Relaxed surfaces of V2CH2 (P-3m1)

Miller indices refer to the conventional cell with roughly a = 3.0 Å, c = 4.6 Å. A slab's termination, or an adsorbate's site, needn't be the most stable one. Unless it was free, the lattice is the bulk crystal's, which may come from another functional.

A (0001) slab (3 C, 6 H and 6 V atoms), relaxed in PBEsol:
15
Lattice="2.9527 0 0 -1.4764 2.5571 0 0 0 27.7607" pbc="T T F"
H 0 1.705 7.128
V 1.476 0.852 8.083
C 0 0 9.133
V 0 1.705 10.226
H 1.476 0.852 10.991
H 0 1.705 12.03
V 1.476 0.852 12.793
C 0 0 13.88
V 0 1.705 14.968
H 1.476 0.852 15.731
H 0 1.705 16.769
V 1.476 0.852 17.535
C 0 0 18.628
V 0 1.705 19.678
H 1.476 0.852 20.633
